Relaxed structures from a DFT study of the etch step *Zr + *OH + HF(g) → *Zr-F + H2O(g) (HF turning OH into H2O; once the site has reacted with 1 HF) on bare monoclinic ZrO2(001)

They can include metastable forms and reference structures, such as a clean host or a free molecule. Learned potentials proposed many of the starting structures, and made any amorphous part.

A slab (F2O63Zr32), relaxed in r2SCAN+rVV10 with the first 24 atoms held:
97
Lattice="10.2553 0 0 0 10.4642 0 0 0 25" pbc="T T F"
O 4.07 3.73 6
O 9.2 3.73 6
O 4.07 8.97 6
O 9.2 8.97 6
O 1.31 1.07 6.24
O 6.44 1.07 6.24
O 1.31 6.3 6.24
O 6.44 6.3 6.24
Zr 2.83 5 6.9
Zr 7.95 5 6.9
Zr 2.83 10.23 6.9
Zr 7.95 10.23 6.9
Zr 0.12 2.43 7.08
Zr 5.25 2.43 7.08
Zr 0.12 7.66 7.08
Zr 5.25 7.66 7.08
O 1.55 3.73 7.69
O 6.68 3.73 7.69
O 1.55 8.96 7.69
O 6.68 8.96 7.69
O 3.7 1.3 7.99
O 8.82 1.3 7.99
O 3.7 6.53 7.99
O 8.82 6.53 7.99
O 3.964 3.986 8.587
O 9.091 3.991 8.569
O 3.958 9.221 8.607
O 9.08 9.217 8.614
O 0.925 1.574 8.969
O 6.061 1.568 8.96
O 0.929 6.813 8.979
O 6.06 6.804 8.983
Zr 2.518 2.806 9.49
Zr 7.648 2.805 9.471
Zr 2.499 8.059 9.5
Zr 7.621 8.066 9.516
Zr 4.813 0.234 9.816
Zr 9.955 0.218 9.816
Zr 4.814 5.445 9.818
Zr 9.941 5.449 9.806
O 1.242 4.167 10.328
O 6.344 4.125 10.364
O 1.229 9.384 10.362
O 6.355 9.404 10.364
O 3.25 1.263 10.694
O 8.406 1.289 10.71
O 3.248 6.525 10.741
O 8.371 6.526 10.759
O 8.783 3.87 11.099
O 3.661 3.869 11.165
O 3.6 9.082 11.227
O 8.722 9.08 11.242
O 5.693 1.089 11.649
O 0.558 1.038 11.655
O 0.472 6.242 11.691
O 5.613 6.254 11.686
Zr 2.12 4.983 12.117
Zr 7.263 4.973 12.102
Zr 2.1 10.221 12.145
Zr 7.222 10.239 12.153
Zr 9.612 2.492 12.436
Zr 4.566 2.535 12.515
Zr 4.343 7.596 12.514
Zr 9.474 7.588 12.539
O 0.955 3.634 13.017
O 0.678 8.969 13.037
O 5.791 9.019 13.04
O 6.076 3.731 13.141
O 3.027 1.322 13.315
O 8.143 1.31 13.326
O 2.742 6.534 13.389
O 7.831 6.525 13.424
O 8.541 3.972 13.664
O 3.363 3.961 13.779
O 3.096 9.213 13.915
O 8.22 9.179 13.9
O 0.268 1.625 14.368
O 5.416 1.652 14.408
O 0.012 6.741 14.432
O 5.112 6.815 14.406
Zr 1.997 2.592 14.706
Zr 7.212 2.676 14.845
Zr 1.505 8.074 14.873
Zr 6.578 8.159 14.879
Zr 9.323 0.123 14.968
Zr 4.183 0.199 14.991
Zr 8.649 5.617 15.144
Zr 3.675 5.585 15.165
F 1.864 4.297 15.844
O 0.42 9.407 15.829
O 8.041 1.187 15.941
O 2.887 1.32 15.944
O 5.491 9.455 15.861
O 7.748 4.119 16.07
O 2.644 6.978 16.068
O 7.735 7.07 16.051
F 4.846 4.407 16.183

A slab (F2O63Zr32), relaxed in r2SCAN+rVV10 with the first 24 atoms held:
97
Lattice="10.2553 0 0 0 10.4642 0 0 0 25" pbc="T T F"
O 4.068 3.734 6
O 9.196 3.734 6
O 4.068 8.966 6
O 9.196 8.966 6
O 1.314 1.067 6.239
O 6.441 1.067 6.239
O 1.314 6.299 6.239
O 6.441 6.299 6.239
Zr 2.827 5.001 6.896
Zr 7.954 5.001 6.896
Zr 2.827 10.233 6.896
Zr 7.954 10.233 6.896
Zr 0.121 2.426 7.085
Zr 5.249 2.426 7.085
Zr 0.121 7.658 7.085
Zr 5.249 7.658 7.085
O 1.55 3.726 7.686
O 6.678 3.726 7.686
O 1.55 8.959 7.686
O 6.678 8.959 7.686
O 3.697 1.302 7.989
O 8.825 1.302 7.989
O 3.697 6.534 7.989
O 8.825 6.534 7.989
O 9.065 3.979 8.637
O 3.957 9.222 8.626
O 9.063 9.205 8.611
O 3.927 4.002 8.65
O 0.988 1.532 8.856
O 6.088 1.559 8.924
O 0.943 6.794 8.99
O 6.064 6.812 8.965
Zr 2.471 2.823 9.516
Zr 7.578 2.854 9.529
Zr 2.482 8.098 9.527
Zr 7.596 8.079 9.531
Zr 9.946 0.259 9.719
Zr 4.839 0.238 9.806
Zr 4.787 5.505 9.835
Zr 9.948 5.452 9.825
O 1.148 4.067 10.449
O 6.316 4.19 10.387
O 1.174 9.4 10.36
O 6.352 9.4 10.42
O 8.457 1.336 10.687
O 3.39 1.399 10.695
O 3.292 6.632 10.74
O 8.429 6.577 10.739
O 8.71 3.919 11.277
O 3.577 3.953 11.305
O 3.562 9.198 11.284
O 8.742 9.155 11.292
O 0.684 1.217 11.366
O 5.813 1.18 11.543
O 5.69 6.384 11.634
O 0.512 6.202 11.684
Zr 7.201 5.063 12.199
Zr 1.947 10.256 12.182
Zr 7.259 10.312 12.221
Zr 2.01 4.903 12.288
Zr 4.523 2.44 12.417
Zr 9.659 2.413 12.358
Zr 9.547 7.626 12.472
Zr 4.359 7.666 12.497
O 0.903 8.754 12.995
O 5.919 3.792 13.063
O 5.818 9.15 13.143
O 3.108 1.18 13.275
O 8.254 1.362 13.327
O 0.808 3.587 13.277
O 2.979 6.363 13.351
O 7.986 6.63 13.385
O 0.592 0.965 13.803
O 8.282 4.079 14.038
O 3.226 9.017 14.017
O 8.353 9.284 14.009
O 3.225 3.771 14.093
O 5.531 1.481 14.155
O 0.189 6.685 14.32
O 5.341 6.804 14.289
Zr 1.974 2.194 14.757
Zr 6.854 2.813 14.903
Zr 1.674 7.938 14.932
Zr 6.829 8.086 14.865
Zr 4.436 10.433 14.891
Zr 9.419 0.303 15.103
Zr 4.149 5.39 15.056
Zr 9.016 5.619 15.175
O 0.473 9.292 15.75
O 5.65 4.162 15.778
O 3.172 1.118 15.886
O 7.989 1.476 15.902
O 5.727 9.351 15.902
O 2.854 6.59 15.963
F 0.443 1.89 16.089
O 7.847 6.882 16.075
F 10.128 4.64 16.421
